Relaxed point defects in PbCa3Sn4O12 (Pm)

Each is one defect in a periodic cell, named by the atoms that it adds and removes. Nearby atoms may have rearranged, and its site needn't be the most stable one. Unless it was free, the lattice is the bulk crystal's, which may come from another functional.

Ca in place of one O atom (Ca13O47Pb4Sn16, charge +3, atomic moments summing to 0.6 μB), loosely relaxed in r2SCAN:
80
Lattice="-11.1662 0 0.0189 -5.5635 7.9642 -5.6947 -5.5635 -7.9642 -5.6947" pbc="T T T"
Pb -16.717 0.016 -11.197
O -12.879 -1.69 -9.648
O -12.921 1.662 -9.618
O -18.429 -1.509 -9.543
Ca -20.285 0.049 -9.451
O -18.446 1.603 -9.501
Sn -16.585 2.122 -8.591
Sn -16.623 -2.091 -8.547
Sn -11.198 -2.035 -8.526
Sn -11.232 2.058 -8.535
O -17.243 -4.002 -8.357
O -16.214 0.034 -8.423
O -11.668 4.011 -8.359
O -11.677 -3.976 -8.344
O -10.951 0.013 -8.32
O -17.262 4.003 -8.263
Ca -13.808 -0.051 -8.235
Ca -18.412 0.026 -7.702
O -9.481 -5.529 -7.356
O -14.973 -2.407 -7.371
O -9.473 5.536 -7.375
O -15.085 -5.486 -7.32
O -9.506 -2.384 -7.318
O -9.499 2.362 -7.339
O -15.067 2.521 -7.293
O -15.062 5.572 -7.316
O -17.897 -6.258 -6.886
O -12.243 -6.276 -6.857
O -12.223 6.321 -6.851
O -17.731 -1.855 -6.769
O -12.276 -1.744 -6.797
O -12.302 1.795 -6.798
Ca -16.663 -3.995 -5.983
Ca -11.05 -3.912 -6.005
Ca -11.074 3.954 -5.989
O -8.607 0.004 -5.941
Ca -16.589 4.145 -5.933
O -14.333 0.015 -5.85
Sn -13.884 -5.866 -5.734
Sn -8.36 -5.926 -5.681
Pb -11.152 0.018 -5.692
Sn -13.856 5.93 -5.705
Sn -8.36 5.938 -5.694
Sn -13.91 -2.03 -5.631
Sn -8.319 -2.039 -5.65
Sn -8.365 2.037 -5.617
Sn -13.934 2.065 -5.62
O -7.772 -3.987 -5.456
O -7.737 3.976 -5.537
O -13.348 4.028 -5.359
O -13.348 -3.977 -5.34
Pb -5.428 -0.037 -5.347
O -10.025 -5.473 -4.564
O -4.498 -2.301 -4.594
O -10.026 5.537 -4.554
O -4.377 -5.693 -4.456
O -9.969 -2.443 -4.473
O -9.983 2.474 -4.489
O -4.449 2.486 -4.528
O -4.366 5.769 -4.459
O -12.857 -1.605 -3.925
O -7.261 -1.615 -3.92
O -12.864 1.633 -3.931
O -7.294 1.678 -3.893
Ca -8.392 -3.919 -3.107
Ca -8.391 3.971 -3.122
Ca -13.975 -4.048 -2.999
O -5.008 0.021 -2.998
Ca -13.975 4.027 -3.009
Sn -11.139 -1.978 -2.882
Sn -11.143 2.009 -2.885
Sn -5.548 2.047 -2.852
Sn -5.547 -2.01 -2.839
O -10.614 0.022 -2.714
Ca -8.267 0.004 -2.564
Ca -2.686 0.022 -2.594
O -12.313 -1.678 -1.183
O -8.682 0.03 -0.225
O -3.168 0.004 -0.225
Pb -0.161 0.02 -0.085

Ca in place of one O atom (Ca13O47Pb4Sn16, charge +1, atomic moments summing to 0.9 μB), loosely relaxed in r2SCAN:
80
Lattice="-11.1662 0 0.0189 -5.5635 7.9642 -5.6947 -5.5635 -7.9642 -5.6947" pbc="T T T"
Pb -11.143 -0.006 -11.29
Pb -16.735 0.063 -11.157
O -18.388 -1.6 -9.618
O -12.843 -1.541 -9.57
O -12.921 1.612 -9.614
O -18.546 1.711 -9.593
Sn -16.672 -2.05 -8.58
O -16.048 -0.115 -8.606
O -10.623 -0.015 -8.574
Sn -11.216 1.945 -8.578
Sn -11.129 -2.028 -8.539
Sn -16.685 1.891 -8.454
O -11.633 4.018 -8.502
O -17.245 -4.018 -8.425
O -11.67 -3.983 -8.322
Ca -8.343 -0.039 -8.332
O -16.855 3.983 -8.292
Ca -13.814 0.03 -8.177
O -9.533 2.513 -7.531
Ca -7.672 3.98 -7.521
O -15.047 -2.492 -7.366
O -9.472 -2.441 -7.37
O -9.471 5.505 -7.41
O -9.504 -5.509 -7.304
O -14.943 2.354 -7.285
O -14.995 5.615 -7.312
O -17.882 -6.265 -6.883
O -17.824 -1.763 -6.864
O -17.914 6.143 -6.898
O -12.242 -6.252 -6.798
O -12.257 -1.69 -6.843
O -12.235 1.694 -6.826
Ca -16.764 -3.998 -6.154
O -8.809 -0.1 -5.987
Ca -11.018 3.905 -6.043
Ca -11.116 -4.032 -5.942
Ca -16.356 4.047 -5.89
O -14.338 -0.022 -5.84
Sn -13.943 -5.988 -5.695
Sn -8.355 -5.956 -5.674
Sn -8.339 -2.059 -5.694
Sn -13.914 -2.014 -5.712
Pb -5.56 -0.067 -5.569
Sn -8.186 1.865 -5.603
Sn -13.879 2 -5.608
Sn -13.858 5.95 -5.634
O -13.504 -3.999 -5.472
Pb -11.127 -0.013 -5.547
Sn -8.35 6.031 -5.548
O -7.79 -4.001 -5.437
O -13.33 3.983 -5.433
O -7.667 4.093 -5.354
O -4.635 -5.667 -4.715
O -4.602 -2.248 -4.683
O -9.957 2.349 -4.565
O -10.018 5.452 -4.552
O -10.033 -5.617 -4.49
O -9.993 -2.46 -4.529
O -4.372 2.459 -4.463
O -15.527 5.565 -4.45
O -7.296 -1.512 -3.983
O -12.921 -1.816 -3.893
O -12.847 1.559 -3.921
O -7.307 1.635 -3.753
Ca -3.734 -3.981 -3.662
Ca -8.504 -4.029 -3.094
Ca -8.389 3.893 -3.096
Ca -14 3.97 -3.055
Sn -11.088 -1.987 -2.879
O -4.973 0.02 -2.942
Sn -11.131 1.982 -2.897
Sn -5.642 -1.915 -2.848
O -10.625 -0.017 -2.817
Sn -5.538 2.01 -2.825
Ca -2.667 -0.095 -2.582
Ca -8.314 -0.012 -2.493
O -9.492 2.344 -1.694
O -6.703 -1.626 -1.166
O -3.203 -0.001 -0.266
O -8.777 -0.019 -0.145

Ca in place of one Sn atom (Ca13O48Pb4Sn15, charge -2), loosely relaxed in r2SCAN:
80
Lattice="-11.1662 0 0.0189 -5.5635 7.9642 -5.6947 -5.5635 -7.9642 -5.6947" pbc="T T T"
Pb -11.073 0.055 -11.269
Pb -16.859 0.065 -11.212
O -12.864 -1.624 -9.651
O -18.456 -1.662 -9.625
O -12.934 1.635 -9.602
O -18.362 1.577 -9.503
Sn -16.719 -2.007 -8.562
Sn -11.139 -2.004 -8.577
O -10.596 -0.001 -8.573
Sn -11.181 2.022 -8.555
O -16.138 -0.017 -8.47
Sn -16.697 2.001 -8.52
O -17.31 -3.968 -8.372
O -11.668 -3.98 -8.362
Ca -8.274 -0.003 -8.286
O -17.283 3.99 -8.337
O -11.738 4.002 -8.29
Ca -13.831 -0.032 -8.235
O -9.441 -5.529 -7.379
O -9.492 2.412 -7.362
O -15.102 5.435 -7.353
O -9.474 5.508 -7.369
O -15.09 -2.429 -7.334
O -9.511 -2.429 -7.338
O -15.063 2.435 -7.339
O -17.902 -1.673 -6.884
O -12.323 -1.603 -6.931
O -12.306 1.656 -6.873
O -12.255 6.284 -6.87
O -6.654 1.747 -6.798
O -17.864 6.308 -6.849
Ca -16.605 -4.021 -6.036
Ca -11.104 -4.018 -6.018
Ca -16.689 3.979 -6.003
Ca -11.05 4.008 -6.022
O -14.357 0.01 -5.893
O -8.742 -0.002 -5.928
Ca -13.942 -5.939 -5.67
Sn -8.35 -5.947 -5.676
Sn -13.925 -1.992 -5.651
Sn -8.351 -2.027 -5.672
Sn -13.932 2.019 -5.672
Sn -8.35 2.032 -5.688
Sn -13.937 5.889 -5.697
Sn -8.359 5.961 -5.683
Pb -11.163 -0.009 -5.563
Pb -5.612 -0.022 -5.575
O -7.747 -3.98 -5.463
O -13.331 3.963 -5.454
O -7.796 4 -5.451
O -13.288 -3.842 -5.415
O -10.063 2.41 -4.606
O -10.01 -5.506 -4.514
O -4.582 -5.473 -4.471
O -10.03 -2.455 -4.532
O -4.457 -2.444 -4.536
O -15.58 2.466 -4.523
O -10.004 5.497 -4.503
O -4.432 5.473 -4.514
O -7.288 1.65 -3.968
O -7.318 -1.606 -3.927
O -12.859 -1.526 -3.925
O -12.889 1.622 -3.948
Ca -14.011 -4.062 -3.159
Ca -8.437 -3.999 -3.126
Ca -14.016 4.015 -3.095
Ca -8.409 3.971 -3.076
O -4.958 -0.022 -2.964
Sn -11.159 -2.012 -2.859
Sn -5.567 -2.008 -2.873
O -10.602 -0.016 -2.873
Sn -11.172 2.017 -2.906
Sn -5.526 1.994 -2.903
Ca -2.674 0.019 -2.532
Ca -8.279 0.092 -2.514
O -9.583 2.437 -1.801
O -6.613 1.615 -1.283
O -12.337 1.66 -1.194
O -8.802 -0.157 -0.243
O -3.253 0.002 -0.216

Ca in place of one Sn atom (Ca13O48Pb4Sn15, charge -1, atomic moments summing to 0.9 μB), loosely relaxed in r2SCAN:
80
Lattice="-11.1662 0 0.0189 -5.5635 7.9642 -5.6947 -5.5635 -7.9642 -5.6947" pbc="T T T"
Pb -11.07 0.054 -11.259
Pb -16.898 0.072 -11.121
O -18.385 -1.586 -9.686
O -12.867 -1.635 -9.658
O -18.271 1.465 -9.588
O -12.935 1.646 -9.612
Sn -16.708 -2.022 -8.554
Sn -11.143 -2.01 -8.569
O -16.1 -0.025 -8.65
O -10.611 -0.001 -8.581
Sn -16.679 2.009 -8.517
Sn -11.181 2.028 -8.548
O -17.327 -3.972 -8.366
O -11.673 -3.999 -8.332
Ca -8.289 -0.013 -8.27
O -17.298 3.984 -8.343
O -11.736 4.02 -8.273
Ca -13.805 -0.029 -8.242
O -9.437 -5.532 -7.384
O -9.466 2.395 -7.381
O -9.472 5.511 -7.37
O -15.091 -2.43 -7.336
O -9.497 -2.408 -7.345
O -15.055 2.432 -7.348
O -15.104 5.438 -7.349
O -17.905 -1.642 -6.906
O -12.325 -1.608 -6.931
O -12.306 1.661 -6.873
O -17.822 1.725 -6.809
O -12.198 6.34 -6.811
Ca -16.606 -4.019 -6.025
Ca -11.103 -3.987 -5.997
Ca -16.688 3.977 -5.997
Ca -11.053 3.993 -6.009
O -14.381 0.012 -5.914
O -8.734 0 -5.907
Ca -13.954 -5.932 -5.674
Sn -8.364 -5.938 -5.676
Sn -13.927 -1.986 -5.656
Sn -8.344 -2.021 -5.667
Sn -13.934 2.018 -5.675
Sn -8.344 2.029 -5.687
Sn -13.946 5.89 -5.695
Sn -8.371 5.95 -5.679
Pb -11.164 0 -5.553
O -7.747 -3.973 -5.467
Pb -5.612 -0.02 -5.533
O -13.332 3.973 -5.453
O -7.792 3.991 -5.455
O -13.293 -3.844 -5.409
O -10.06 2.397 -4.606
O -10.032 -5.512 -4.536
O -4.577 -5.473 -4.464
O -10.019 -2.453 -4.52
O -4.46 -2.437 -4.538
O -15.584 2.464 -4.527
O -10.017 5.489 -4.513
O -4.42 5.468 -4.495
O -12.89 1.616 -3.956
O -7.311 -1.605 -3.907
O -12.863 -1.526 -3.929
O -7.279 1.655 -3.946
Ca -14.035 -4.011 -3.153
Ca -8.428 -3.995 -3.127
Ca -14.031 3.996 -3.092
Ca -8.409 3.974 -3.084
O -4.946 -0.017 -2.995
Sn -11.168 -2.009 -2.857
Sn -5.555 -1.995 -2.864
O -10.613 -0.016 -2.871
Sn -11.182 2.014 -2.906
Sn -5.513 1.986 -2.891
Ca -2.672 0.02 -2.53
Ca -8.303 0.091 -2.529
O -9.587 2.434 -1.803
O -1.162 -1.631 -1.174
O -6.566 1.547 -1.228
O -1.197 1.627 -1.211
O -8.804 -0.156 -0.25
O -3.386 -0.001 -0.177

Pb in place of one O atom (Ca12O47Pb5Sn16, charge +2), loosely relaxed in r2SCAN:
80
Lattice="-11.1662 0 0.0189 -5.5635 7.9642 -5.6947 -5.5635 -7.9642 -5.6947" pbc="T T T"
Pb -16.737 -0.001 -11.278
Pb -11.239 0.004 -11.182
O -18.423 -1.715 -9.659
O -18.406 1.706 -9.669
O -12.915 -1.674 -9.623
O -12.887 1.66 -9.637
Sn -11.211 -2.378 -8.682
Sn -11.193 2.392 -8.683
Sn -16.692 -2.078 -8.592
Sn -16.685 2.078 -8.593
O -16.321 0.001 -8.536
O -11.842 -4.175 -8.289
O -17.267 -4.02 -8.337
Ca -18.779 0.002 -8.261
Ca -13.949 0.001 -8.291
O -17.264 4.016 -8.336
O -11.846 4.177 -8.287
Pb -10.502 -0.004 -7.85
O -15.088 -2.422 -7.371
O -15.078 2.421 -7.373
O -15.057 -5.549 -7.35
O -9.505 -2.726 -7.293
O -9.501 2.744 -7.288
O -15.06 5.546 -7.344
O -17.86 -1.724 -6.891
O -12.306 -1.711 -6.889
O -17.858 1.725 -6.892
O -12.301 1.683 -6.902
O -8.853 0 -6.26
Ca -11.084 -3.972 -5.967
Ca -16.657 -3.874 -6.026
Ca -16.656 3.87 -6.023
Ca -11.083 3.979 -5.966
O -14.315 -0.001 -5.913
Sn -13.939 -5.924 -5.679
Sn -8.355 -5.925 -5.686
Sn -8.372 -2.065 -5.731
Sn -13.943 -2.03 -5.698
Sn -13.935 2.026 -5.703
Sn -8.369 2.07 -5.733
Sn -13.944 5.925 -5.674
Sn -8.36 5.926 -5.686
Pb -5.574 0 -5.553
O -13.341 -3.965 -5.467
O -13.339 3.964 -5.472
O -7.729 -3.993 -5.415
O -7.726 3.999 -5.411
Pb -11.429 -0.008 -5.109
O -15.575 -5.316 -4.565
O -15.584 5.314 -4.558
O -10.006 -5.473 -4.529
O -10.026 -2.379 -4.499
O -4.43 -2.396 -4.522
O -10.018 2.384 -4.5
O -4.421 2.394 -4.524
O -10.021 5.48 -4.535
O -7.297 1.523 -4.053
O -7.31 -1.528 -4.041
O -12.834 -1.567 -3.935
O -12.827 1.565 -3.947
Ca -13.979 -3.901 -3.115
Ca -8.512 -3.936 -3.135
Ca -13.984 3.905 -3.116
Ca -8.514 3.941 -3.135
Sn -5.599 -1.923 -2.887
O -10.611 0.001 -2.86
O -4.998 0.002 -2.912
Sn -5.594 1.926 -2.889
Sn -11.134 -2.016 -2.791
Sn -11.131 2.015 -2.797
Ca -8.281 0.002 -2.515
Ca -2.729 0.001 -2.494
O -3.921 -2.315 -1.69
O -3.918 2.321 -1.689
O -6.789 -1.558 -1.219
O -6.788 1.556 -1.224
O -12.286 -1.607 -1.134
O -12.287 1.606 -1.139
O -8.878 -0.001 -0.103
O -3.18 0 -0.142

Pb in place of one O atom (Ca12O47Pb5Sn16, charge +4), loosely relaxed in r2SCAN:
80
Lattice="-11.1662 0 0.0189 -5.5635 7.9642 -5.6947 -5.5635 -7.9642 -5.6947" pbc="T T T"
Pb -16.751 0 -11.275
Pb -11.22 0 -11.221
O -18.416 -1.73 -9.655
O -12.854 -1.601 -9.711
O -12.837 1.595 -9.713
O -18.404 1.722 -9.665
Sn -11.307 -2.401 -8.723
Sn -11.295 2.398 -8.719
Sn -16.672 -2.066 -8.598
Sn -16.668 2.065 -8.598
O -16.318 0.001 -8.497
O -17.25 -4.003 -8.352
O -17.248 4.001 -8.354
O -11.877 -4.19 -8.286
Ca -18.79 0.002 -8.272
Ca -13.924 0 -8.307
O -11.873 4.187 -8.29
Pb -10.433 -0.008 -7.557
O -9.516 -5.49 -7.376
O -15.055 -2.42 -7.389
O -9.594 -2.356 -7.403
O -15.052 2.416 -7.389
O -9.585 2.359 -7.411
O -9.514 5.493 -7.38
O -15.073 -5.534 -7.318
O -15.077 5.535 -7.316
O -12.279 -1.658 -7.039
O -12.269 1.674 -7.025
O -17.854 -1.736 -6.892
O -17.855 1.736 -6.894
O -8.745 -0.001 -6.123
Ca -11.072 -4.001 -5.964
Ca -16.65 -3.878 -6.028
Ca -16.645 3.88 -6.028
Ca -11.08 3.993 -5.967
O -14.209 -0.001 -5.918
Sn -13.921 -5.948 -5.685
Sn -8.37 -5.93 -5.73
Sn -13.93 -2.048 -5.728
Sn -8.334 -2.035 -5.694
Sn -13.928 2.048 -5.728
Sn -8.333 2.037 -5.699
Sn -8.375 5.93 -5.731
Sn -13.922 5.952 -5.683
Pb -5.534 0 -5.576
O -13.339 -3.971 -5.466
O -7.773 -3.982 -5.482
O -13.35 3.974 -5.469
O -7.77 3.985 -5.482
Pb -11.487 0.001 -5.016
O -9.973 -5.486 -4.522
O -4.453 -5.433 -4.544
O -15.571 -2.419 -4.512
O -10.013 -2.38 -4.513
O -15.566 2.421 -4.509
O -10.007 2.381 -4.514
O -4.453 5.44 -4.537
O -9.987 5.484 -4.529
O -12.797 -1.57 -3.994
O -7.275 -1.532 -4.022
O -7.265 1.528 -4.033
O -12.794 1.572 -3.996
Ca -8.548 3.901 -3.154
Ca -13.971 -4.016 -3.109
Ca -8.544 -3.902 -3.15
Ca -13.975 4.021 -3.109
Sn -5.568 -1.924 -2.892
O -10.628 0.002 -2.882
O -4.944 0.001 -2.905
Sn -5.566 1.924 -2.892
Sn -11.128 -2.042 -2.788
Sn -11.126 2.042 -2.789
Ca -8.261 0.002 -2.528
Ca -2.686 -0.001 -2.524
O -12.328 -1.606 -1.193
O -6.759 -1.563 -1.219
O -12.329 1.605 -1.193
O -6.762 1.56 -1.222
O -3.216 -0.001 -0.21
O -8.843 0 -0.134

Pb in place of one O atom (Ca12O47Pb5Sn16, charge -2), loosely relaxed in r2SCAN:
80
Lattice="-11.1662 0 0.0189 -5.5635 7.9642 -5.6947 -5.5635 -7.9642 -5.6947" pbc="T T T"
Pb -16.791 -0.002 -11.259
O -18.354 -1.659 -9.648
O -13.156 -1.72 -9.588
O -18.358 1.663 -9.647
O -13.159 1.719 -9.59
Sn -11.33 -2.179 -8.726
Sn -11.334 2.176 -8.723
Sn -16.62 -2.12 -8.617
O -16.181 0.001 -8.558
Sn -16.62 2.118 -8.619
O -17.245 -4.039 -8.414
Pb -9.973 0.001 -8.394
O -17.242 4.037 -8.416
O -11.802 -4.056 -8.291
O -11.803 4.053 -8.293
Ca -13.838 -0.003 -8.173
Ca -18.483 -0.002 -8.053
O -15.105 -5.592 -7.354
O -15.055 -2.491 -7.365
O -15.058 2.494 -7.364
O -15.105 5.592 -7.352
O -9.47 -2.696 -7.227
O -9.463 2.694 -7.231
O -17.732 -1.842 -6.858
O -17.733 1.842 -6.859
O -6.723 -6.206 -6.848
O -12.383 -1.73 -6.786
O -12.392 1.734 -6.788
O -6.719 6.206 -6.846
Ca -16.672 -3.952 -6.09
Ca -16.673 3.951 -6.092
Ca -11.113 -3.855 -6.007
Ca -11.112 3.861 -6.009
O -14.417 0 -5.858
O -8.326 0 -5.875
Pb -11.151 0.004 -5.755
Sn -8.406 -5.913 -5.707
Sn -8.321 -2.053 -5.713
Sn -8.318 2.055 -5.716
Sn -8.405 5.915 -5.706
Sn -13.968 -5.928 -5.637
Sn -13.982 -2.031 -5.618
Sn -13.984 2.032 -5.619
Sn -13.968 5.928 -5.637
O -13.355 -3.983 -5.446
O -7.724 -3.991 -5.398
Pb -5.63 0.001 -5.424
O -13.357 3.985 -5.443
O -7.722 3.996 -5.397
O -10.096 -5.434 -4.635
O -15.579 -5.252 -4.573
O -15.579 5.246 -4.57
O -10.096 5.435 -4.631
O -10 -2.378 -4.493
O -4.526 -2.38 -4.547
O -9.992 2.387 -4.492
O -4.526 2.377 -4.549
O -7.332 -1.657 -3.916
O -7.326 1.654 -3.923
O -13.018 -1.702 -3.815
O -13.016 1.704 -3.819
Ca -14.007 -3.968 -3.086
Ca -8.488 -3.877 -3.122
Ca -8.487 3.875 -3.123
Ca -14.006 3.967 -3.087
Sn -11.198 -1.955 -2.898
O -5.074 0 -2.881
Sn -11.196 1.956 -2.901
Sn -5.617 -1.996 -2.848
Sn -5.616 1.995 -2.847
O -10.678 0.001 -2.591
Ca -2.772 0.003 -2.561
Ca -8.318 0.002 -2.539
O -3.955 -2.373 -1.704
O -3.953 2.368 -1.707
O -6.789 -1.621 -1.19
O -6.796 1.613 -1.195
O -3.213 -0.001 -0.259
O -8.784 -0.001 -0.217
Pb -0.034 0.001 -0.027

Pb in place of one O atom (Ca12O47Pb5Sn16, charge +3, atomic moments summing to 0.8 μB), loosely relaxed in r2SCAN:
80
Lattice="-11.1662 0 0.0189 -5.5635 7.9642 -5.6947 -5.5635 -7.9642 -5.6947" pbc="T T T"
Pb -16.749 0.003 -11.28
Pb -11.222 -0.003 -11.194
O -18.434 -1.721 -9.652
O -12.974 -1.653 -9.684
O -12.84 1.596 -9.682
O -18.41 1.713 -9.665
Sn -11.299 -2.369 -8.802
Sn -11.245 2.355 -8.673
Sn -16.685 -2.072 -8.6
Sn -16.674 2.07 -8.609
O -16.321 0.002 -8.528
O -17.255 4.007 -8.355
O -11.845 -4.164 -8.318
O -17.271 -4.01 -8.332
Ca -18.791 0.004 -8.254
Ca -13.946 -0.002 -8.294
O -11.844 4.165 -8.312
Pb -10.47 -0.088 -7.594
O -9.497 -5.52 -7.383
O -15.065 -2.415 -7.389
O -15.062 2.419 -7.392
O -9.551 2.53 -7.36
O -9.501 5.547 -7.4
O -15.067 -5.527 -7.325
O -9.53 -2.433 -7.341
O -15.054 5.543 -7.348
O -12.287 -1.688 -6.975
O -12.294 1.696 -6.972
O -17.832 -1.73 -6.883
O -17.85 1.736 -6.899
O -8.747 0 -6.14
Ca -11.066 -3.951 -6.001
Ca -16.64 -3.883 -6.016
Ca -16.662 3.854 -6.043
Ca -11.072 3.973 -5.986
O -14.251 0.008 -5.914
Sn -13.924 -5.94 -5.684
Sn -8.36 -5.93 -5.716
Sn -13.926 -2.037 -5.721
Sn -8.324 -2.046 -5.699
Sn -13.929 2.049 -5.723
Sn -8.349 2.046 -5.717
Sn -13.923 5.935 -5.694
Sn -8.391 5.929 -5.733
Pb -5.542 0.01 -5.566
O -13.338 -3.971 -5.468
O -7.742 -3.995 -5.451
O -13.324 3.968 -5.47
O -7.768 3.989 -5.475
Pb -11.459 0.014 -5.028
O -15.586 5.332 -4.59
O -10.034 5.477 -4.553
O -9.984 -5.47 -4.537
O -15.604 -5.426 -4.526
O -15.568 -2.411 -4.513
O -10.009 -2.374 -4.506
O -15.57 2.402 -4.515
O -10.01 2.383 -4.502
O -12.801 -1.559 -3.974
O -7.275 -1.531 -4.024
O -7.272 1.538 -4.042
O -12.797 1.566 -3.983
Ca -8.529 3.926 -3.155
Ca -13.974 -3.979 -3.117
Ca -8.519 -3.921 -3.148
Ca -13.992 4.008 -3.115
Sn -5.575 -1.93 -2.896
O -10.617 0.008 -2.881
O -4.965 0.003 -2.906
Sn -5.571 1.934 -2.894
Sn -11.125 -2.032 -2.79
Sn -11.127 2.04 -2.786
Ca -8.262 0.004 -2.532
Ca -2.699 0.004 -2.525
O -12.31 -1.607 -1.17
O -6.764 -1.563 -1.227
O -12.305 1.591 -1.168
O -6.771 1.57 -1.231
O -3.219 0.007 -0.212
O -8.858 -0.001 -0.141

Pb in place of one O atom (Ca12O47Pb5Sn16, charge +1, atomic moments summing to 0.9 μB), loosely relaxed in r2SCAN:
80
Lattice="-11.1662 0 0.0189 -5.5635 7.9642 -5.6947 -5.5635 -7.9642 -5.6947" pbc="T T T"
Pb -16.785 0.001 -11.199
O -12.98 1.638 -9.662
O -18.358 -1.667 -9.62
O -13.066 -1.703 -9.633
O -18.352 1.678 -9.619
Pb -9.697 -0.033 -8.86
Sn -11.349 -2.153 -8.592
Sn -16.631 -2.135 -8.579
Sn -16.622 2.133 -8.579
Sn -11.316 2.19 -8.591
O -16.175 0.003 -8.535
O -17.28 -4.05 -8.365
O -17.261 4.047 -8.36
O -11.811 -4.057 -8.3
O -11.831 4.07 -8.286
Ca -13.869 -0.007 -8.217
Ca -18.394 0.004 -7.94
O -9.529 -5.547 -7.384
O -15.042 -2.501 -7.36
O -15.026 2.491 -7.367
O -9.538 5.545 -7.389
O -15.105 -5.58 -7.318
O -9.552 -2.54 -7.279
O -9.575 2.537 -7.294
O -15.106 5.59 -7.321
O -12.345 1.649 -6.854
O -17.751 -1.853 -6.813
O -12.362 -1.677 -6.817
O -17.757 1.859 -6.817
O -8.694 0.002 -6.105
Ca -16.682 -3.955 -6.018
Ca -11.105 -3.912 -5.977
Ca -11.104 3.916 -5.973
Ca -16.682 3.959 -6.006
O -14.4 -0.001 -5.862
Sn -8.414 -5.921 -5.704
Sn -8.348 -2.027 -5.714
Sn -13.961 2.039 -5.655
Sn -8.354 2.023 -5.718
Sn -8.432 5.924 -5.709
Sn -13.948 -5.925 -5.635
Sn -13.977 -2.047 -5.64
Sn -13.943 5.924 -5.644
O -7.779 -3.989 -5.451
Pb -11.244 -0.015 -5.504
O -7.799 3.986 -5.483
O -13.364 -3.981 -5.401
Pb -5.529 0.005 -5.385
O -13.358 3.973 -5.427
O -10.042 -5.438 -4.566
O -10.083 5.451 -4.586
O -4.438 -5.395 -4.514
O -10.014 -2.38 -4.503
O -4.491 -2.394 -4.52
O -10.005 2.389 -4.504
O -4.471 2.392 -4.52
O -15.578 5.396 -4.5
O -12.869 -1.57 -3.952
O -12.849 1.56 -3.978
O -7.329 1.611 -3.957
O -7.341 -1.603 -3.948
Ca -14.009 -4.012 -3.054
Ca -8.501 -3.858 -3.138
Ca -8.488 3.874 -3.147
Ca -14.036 4.014 -3.068
Sn -11.168 -1.978 -2.862
O -5.05 0.004 -2.931
Sn -11.163 1.984 -2.869
Sn -5.626 -1.984 -2.845
O -10.642 0.004 -2.756
Sn -5.619 1.992 -2.844
Ca -2.743 0.009 -2.591
Ca -8.309 0.007 -2.494
O -1.205 -1.663 -1.206
O -6.794 -1.584 -1.189
O -6.796 1.602 -1.189
O -1.207 1.657 -1.22
O -3.224 0.002 -0.25
O -8.854 0.002 -0.104
Pb -0.208 0.004 -0.033

Pb in place of one Sn atom (Ca12O48Pb5Sn15, charge -2), loosely relaxed in r2SCAN:
80
Lattice="-11.1662 0 0.0189 -5.5635 7.9642 -5.6947 -5.5635 -7.9642 -5.6947" pbc="T T T"
Pb -11.106 0.028 -11.27
Pb -16.832 0.033 -11.192
O -12.867 -1.63 -9.658
O -18.45 -1.66 -9.642
O -12.969 1.637 -9.586
O -18.363 1.521 -9.39
Sn -16.719 -2.014 -8.562
Sn -11.146 -2 -8.576
O -10.599 0.005 -8.591
Sn -16.678 2.001 -8.489
Sn -11.212 2.024 -8.526
O -17.336 -3.963 -8.4
O -16.134 -0.032 -8.438
O -11.664 -3.982 -8.346
Ca -8.304 -0.072 -8.262
O -17.288 3.991 -8.337
Ca -13.832 -0.039 -8.224
O -11.766 4.011 -8.243
O -9.423 -5.531 -7.389
O -9.484 2.401 -7.375
O -15.11 5.387 -7.362
O -9.475 5.507 -7.364
O -15.087 -2.437 -7.317
O -9.511 -2.406 -7.338
O -15.039 2.43 -7.343
O -12.343 -1.567 -6.957
O -17.906 -1.705 -6.883
O -12.311 1.63 -6.858
O -12.246 6.296 -6.872
O -17.856 6.304 -6.844
O -6.603 1.803 -6.734
Ca -16.654 -3.979 -6.07
Ca -11.031 -4.014 -6.03
Ca -16.698 3.979 -6.008
Ca -11.044 4.015 -6.012
O -14.376 0.019 -5.887
O -8.715 -0.004 -5.921
Sn -8.349 -5.956 -5.676
Pb -13.963 -5.903 -5.658
Sn -8.35 -2.025 -5.663
Sn -13.932 2.016 -5.674
Sn -8.348 2.034 -5.693
Sn -13.934 5.845 -5.713
Sn -8.357 5.963 -5.691
Sn -13.916 -1.963 -5.637
Pb -11.15 -0.009 -5.551
Pb -5.611 -0.029 -5.581
O -7.774 -3.983 -5.466
O -7.81 4.009 -5.46
O -13.313 3.945 -5.444
O -13.159 -3.759 -5.342
O -10.092 2.379 -4.655
O -10.028 -5.53 -4.521
O -10.023 -2.454 -4.533
O -4.438 -2.461 -4.531
O -15.572 2.483 -4.533
O -9.995 5.503 -4.498
O -4.434 5.464 -4.504
O -4.702 -5.367 -4.447
O -12.905 1.612 -3.951
O -7.298 1.671 -3.961
O -7.312 -1.619 -3.929
O -12.844 -1.473 -3.915
Ca -14.014 -4.039 -3.119
Ca -8.441 -4.017 -3.133
Ca -14.029 4.025 -3.102
Ca -8.391 4.017 -3.113
O -4.94 -0.036 -3.012
Sn -11.156 -2.014 -2.861
Sn -5.563 -2.016 -2.876
O -10.589 -0.014 -2.874
Sn -11.193 2.018 -2.938
Sn -5.508 1.989 -2.931
Ca -2.681 0.037 -2.535
Ca -8.26 0.075 -2.541
O -9.597 2.511 -1.897
O -6.549 1.543 -1.314
O -12.328 1.668 -1.195
O -8.865 -0.238 -0.306
O -3.254 -0.004 -0.224
